Relaxed structures: Cmcm ZrTe5(010) on P63/mmc LiNbO2(0001)

2 cells of ZrTe5(010) on 14 of LiNbO2(0001), with [100] along [4-510]; the film is strained by −3.0% and −4.6% in the plane and +2.2% along its normal. The learned potential PET-MAD placed the film on the substrate, for up to three pairs of terminations. DFT then relaxed up to 6 Å on each side of the interface, with the rest of the substrate held and the rest of the film rigid, and the same atoms of each slab alone.

The interface (56 Li, 56 Nb, 112 O, 40 Te and 8 Zr atoms), relaxed in r2SCAN+rVV10:
272
Lattice="-1.4481 -7.5244 0 13.0327 -2.5081 0 0 0 48" pbc="T T F"
Li -1.404 -7.502 6.634
Li 4.388 -7.502 6.634
Li 10.181 -7.502 6.634
Li 2.94 -4.994 6.634
Li 8.733 -4.994 6.634
Li 1.492 -2.486 6.634
Li 7.285 -2.486 6.634
O 10.166 -9.181 7.468
O -0.019 -6.701 7.542
O 2.926 -6.673 7.468
O 5.773 -6.701 7.542
O 8.718 -6.673 7.468
O 11.566 -6.701 7.542
O 1.478 -4.165 7.468
O 4.325 -4.193 7.542
O 7.27 -4.165 7.468
O 10.118 -4.193 7.542
O 0.03 -1.656 7.468
O 2.877 -1.685 7.542
O 5.822 -1.656 7.468
O 8.67 -1.685 7.542
Nb 8.678 -8.367 8.792
Nb 1.438 -5.859 8.792
Nb 7.23 -5.859 8.792
Nb -0.01 -3.351 8.792
Nb 5.782 -3.351 8.792
Nb 11.575 -3.351 8.792
Nb 4.334 -0.843 8.792
Nb 5.805 -8.356 8.854
Nb 11.598 -8.356 8.854
Nb 4.357 -5.847 8.854
Nb 10.149 -5.847 8.854
Nb 2.909 -3.339 8.854
Nb 8.701 -3.339 8.854
Nb 1.461 -0.831 8.854
O 10.125 -9.203 10.131
O 2.885 -6.695 10.131
O 8.677 -6.695 10.131
O 1.437 -4.187 10.131
O 7.229 -4.187 10.131
O -0.012 -1.679 10.131
O 5.781 -1.679 10.131
O 7.257 -9.188 10.166
O 0.017 -6.68 10.166
O 5.809 -6.68 10.166
O 11.601 -6.68 10.166
O 4.361 -4.172 10.166
O 10.153 -4.172 10.166
O 2.913 -1.664 10.166
Li 1.461 -7.519 11.399
Li 4.345 -7.53 11.405
Li 7.253 -7.519 11.399
Li 10.137 -7.53 11.405
Li 0.013 -5.011 11.399
Li 2.896 -5.022 11.405
Li 5.805 -5.011 11.399
Li 8.689 -5.022 11.405
Li 11.597 -5.011 11.399
Li 1.448 -2.514 11.405
Li 4.357 -2.503 11.399
Li 7.241 -2.514 11.405
Li 10.149 -2.503 11.399
Li 0 -0.006 11.405
O 5.792 -8.361 12.669
O 8.688 -8.361 12.669
O 11.585 -8.361 12.669
O 1.448 -5.852 12.669
O 4.344 -5.852 12.669
O 7.24 -5.852 12.669
O 10.136 -5.852 12.669
O 0 -3.344 12.669
O 2.896 -3.344 12.669
O 5.792 -3.344 12.669
O 8.688 -3.344 12.669
O 11.585 -3.344 12.669
O 1.448 -0.836 12.669
O 4.344 -0.836 12.669
Nb 10.137 -9.197 13.993
Nb 0 -6.688 13.993
Nb 2.896 -6.688 13.993
Nb 5.792 -6.688 13.993
Nb 8.688 -6.688 13.993
Nb 11.585 -6.688 13.993
Nb 1.448 -4.18 13.993
Nb 4.344 -4.18 13.993
Nb 7.24 -4.18 13.993
Nb 10.136 -4.18 13.993
Nb 0 -1.672 13.993
Nb 2.896 -1.672 13.993
Nb 5.792 -1.672 13.993
Nb 8.688 -1.672 13.993
O 5.792 -8.361 15.317
O 8.688 -8.361 15.317
O 11.585 -8.361 15.317
O 1.448 -5.852 15.317
O 4.344 -5.852 15.317
O 7.24 -5.852 15.317
O 10.136 -5.852 15.317
O 0 -3.344 15.317
O 2.896 -3.344 15.317
O 5.792 -3.344 15.317
O 8.688 -3.344 15.317
O 11.585 -3.344 15.317
O 1.448 -0.836 15.317
O 4.344 -0.836 15.317
Li 1.448 -7.524 16.585
Li 4.344 -7.524 16.585
Li 7.24 -7.524 16.585
Li 10.136 -7.524 16.585
Li 0 -5.016 16.585
Li 2.896 -5.016 16.585
Li 5.792 -5.016 16.585
Li 8.688 -5.016 16.585
Li 11.585 -5.016 16.585
Li 1.448 -2.508 16.585
Li 4.344 -2.508 16.585
Li 7.24 -2.508 16.585
Li 10.136 -2.508 16.585
Li 0 0 16.585
O 10.137 -9.197 17.852
O 0 -6.688 17.852
O 2.896 -6.688 17.852
O 5.792 -6.688 17.852
O 8.688 -6.688 17.852
O 11.585 -6.688 17.852
O 1.448 -4.18 17.852
O 4.344 -4.18 17.852
O 7.24 -4.18 17.852
O 10.136 -4.18 17.852
O 0 -1.672 17.852
O 2.896 -1.672 17.852
O 5.792 -1.672 17.852
O 8.688 -1.672 17.852
Nb 5.792 -8.361 19.176
Nb 8.688 -8.361 19.176
Nb 11.585 -8.361 19.176
Nb 1.448 -5.852 19.176
Nb 4.344 -5.852 19.176
Nb 7.24 -5.852 19.176
Nb 10.136 -5.852 19.176
Nb 0 -3.344 19.176
Nb 2.896 -3.344 19.176
Nb 5.792 -3.344 19.176
Nb 8.688 -3.344 19.176
Nb 11.585 -3.344 19.176
Nb 1.448 -0.836 19.176
Nb 4.344 -0.836 19.176
O 10.137 -9.197 20.5
O 0 -6.688 20.5
O 2.896 -6.688 20.5
O 5.792 -6.688 20.5
O 8.688 -6.688 20.5
O 11.585 -6.688 20.5
O 1.448 -4.18 20.5
O 4.344 -4.18 20.5
O 7.24 -4.18 20.5
O 10.136 -4.18 20.5
O 0 -1.672 20.5
O 2.896 -1.672 20.5
O 5.792 -1.672 20.5
O 8.688 -1.672 20.5
Li 1.452 -7.516 21.764
Li 4.338 -7.524 21.761
Li 7.254 -7.519 21.775
Li 10.13 -7.533 21.791
Li 0.003 -5.013 21.777
Li 2.881 -5.019 21.761
Li 5.806 -5.009 21.758
Li 8.689 -5.024 21.782
Li 11.591 -5.015 21.788
Li 1.432 -2.512 21.774
Li 4.352 -2.498 21.754
Li 7.24 -2.511 21.768
Li 10.148 -2.506 21.786
Li 13.018 -2.516 21.787
O 5.798 -8.363 23.02
O 2.902 -8.35 23.026
O 4.336 -5.86 23.004
O 1.443 -5.844 23.043
O 2.872 -3.348 23.009
O 5.813 -3.336 23.022
O 8.697 -3.347 23.043
O 1.42 -0.842 23.037
O 8.708 -8.355 23.078
O 11.565 -8.366 23.056
O 10.132 -5.858 23.059
O 7.266 -5.848 23.05
O -0.004 -3.336 23.072
O 11.593 -3.337 23.085
Nb -0.012 -6.693 24.342
Nb 5.786 -6.685 24.322
Nb 4.336 -4.182 24.295
Nb 2.885 -1.674 24.316
Nb 10.142 -9.189 24.426
Nb 2.902 -6.679 24.364
Nb 8.697 -6.679 24.41
Nb 11.575 -6.691 24.367
Nb 1.451 -4.175 24.385
Nb 7.253 -4.17 24.375
Nb 10.13 -4.18 24.368
Nb 0.004 -1.667 24.417
Nb 5.803 -1.66 24.355
Nb 8.682 -1.67 24.35
O 5.812 -8.336 25.604
O 11.63 -8.343 25.647
O 4.375 -5.821 25.58
O 10.167 -5.832 25.647
O 5.75 -3.365 25.627
O 2.939 -3.333 25.581
O 8.712 -3.318 25.635
O 4.316 -0.857 25.644
O 1.497 -0.82 25.62
O 8.631 -8.377 25.722
O 1.412 -5.885 25.663
O 7.191 -5.862 25.679
O -0.034 -3.375 25.718
O 11.541 -3.371 25.731
Li 4.334 -2.527 26.587
Li 1.459 -7.594 26.714
Li 7.157 -7.501 26.721
Li 0.002 -5.053 26.733
Li 5.776 -4.977 26.673
Li 11.546 -5.048 26.767
Li 10.114 -2.507 26.756
Te 2.58 -5.858 28.836
Te 5.969 -2.614 28.936
Te 5.324 -6.442 28.979
Te 3.163 -2.076 28.978
Te 9.915 -9.24 29.914
Te 10.655 -5.457 29.903
Zr 3.497 -7.995 30.648
Te -0.286 -5.301 30.571
Zr 4.225 -4.246 30.633
Te 0.48 -1.535 30.69
Te 7.888 -6.894 30.842
Te 8.651 -3.158 30.762
Te 1.044 -7.507 32.096
Te 1.754 -3.81 32.072
Te 5.875 -8.466 32.239
Zr 10.382 -7.369 32.246
Te 6.601 -4.637 32.246
Zr 11.103 -3.603 32.265
Te 3.805 -6.101 32.882
Te 4.457 -2.336 32.877
Te 11.388 -9.512 34.011
Te 8.669 -8.986 34.01
Te 12.112 -5.75 34.011
Te 9.393 -5.224 34.01
Te 4.874 -8.263 36.148
Te 2.15 -7.738 36.148
Te 5.598 -4.501 36.148
Te 2.874 -3.976 36.148
Te 10.367 -7.359 37.461
Te 11.091 -3.597 37.461
Zr 3.87 -6.118 37.88
Zr 4.594 -2.356 37.88
Te 7.62 -8.78 38.161
Te -0.61 -7.199 38.152
Te 8.344 -5.018 38.161
Te 0.114 -3.437 38.152
Te 1.449 -5.643 39.445
Te 2.174 -1.881 39.445
Te 6.289 -6.572 39.465
Te 7.013 -2.81 39.465
Zr 10.024 -9.242 39.773
Zr 10.748 -5.48 39.773
Te 3.483 -7.997 40.194
Te 4.207 -4.235 40.194
Te 11.754 -7.625 41.498
Te 9.024 -7.098 41.503
Te 12.478 -3.863 41.498
Te 9.748 -3.335 41.503

The strained slab of Cmcm ZrTe5(010) alone (40 Te and 8 Zr atoms), relaxed in r2SCAN+rVV10:
48
Lattice="-1.4481 -7.5244 0 13.0327 -2.5081 0 0 0 25.92" pbc="T T F"
Te 2.547 -5.848 6.544
Te 3.271 -2.087 6.544
Te 5.252 -6.369 6.553
Te 5.975 -2.607 6.554
Te 10.038 -9.244 7.842
Te 10.763 -5.481 7.842
Zr 3.531 -7.989 8.295
Zr 4.255 -4.227 8.295
Te 7.983 -6.896 8.599
Te -0.204 -5.319 8.573
Te 8.707 -3.135 8.599
Te 0.52 -1.558 8.574
Te 5.951 -8.455 9.873
Te 1.101 -7.52 9.852
Te 6.674 -4.694 9.874
Te 1.824 -3.759 9.852
Zr 10.412 -7.367 10.151
Zr 11.136 -3.604 10.151
Te 3.882 -6.107 10.593
Te 4.606 -2.344 10.593
Te 11.412 -9.512 11.894
Te 8.693 -8.986 11.893
Te 12.136 -5.75 11.894
Te 9.417 -5.224 11.893
Te 4.898 -8.263 14.031
Te 2.175 -7.738 14.032
Te 5.622 -4.501 14.031
Te 2.899 -3.976 14.032
Te 10.391 -7.359 15.344
Te 11.115 -3.597 15.344
Zr 3.895 -6.118 15.763
Zr 4.619 -2.356 15.763
Te 7.644 -8.78 16.044
Te -0.586 -7.199 16.035
Te 8.368 -5.018 16.044
Te 0.138 -3.437 16.035
Te 6.313 -6.572 17.348
Te 1.474 -5.644 17.328
Te 7.037 -2.81 17.348
Te 2.198 -1.881 17.328
Zr 10.048 -9.242 17.656
Zr 10.772 -5.48 17.656
Te 3.507 -7.997 18.077
Te 4.231 -4.235 18.077
Te 11.779 -7.625 19.381
Te 9.048 -7.098 19.386
Te 12.503 -3.863 19.381
Te 9.772 -3.336 19.386
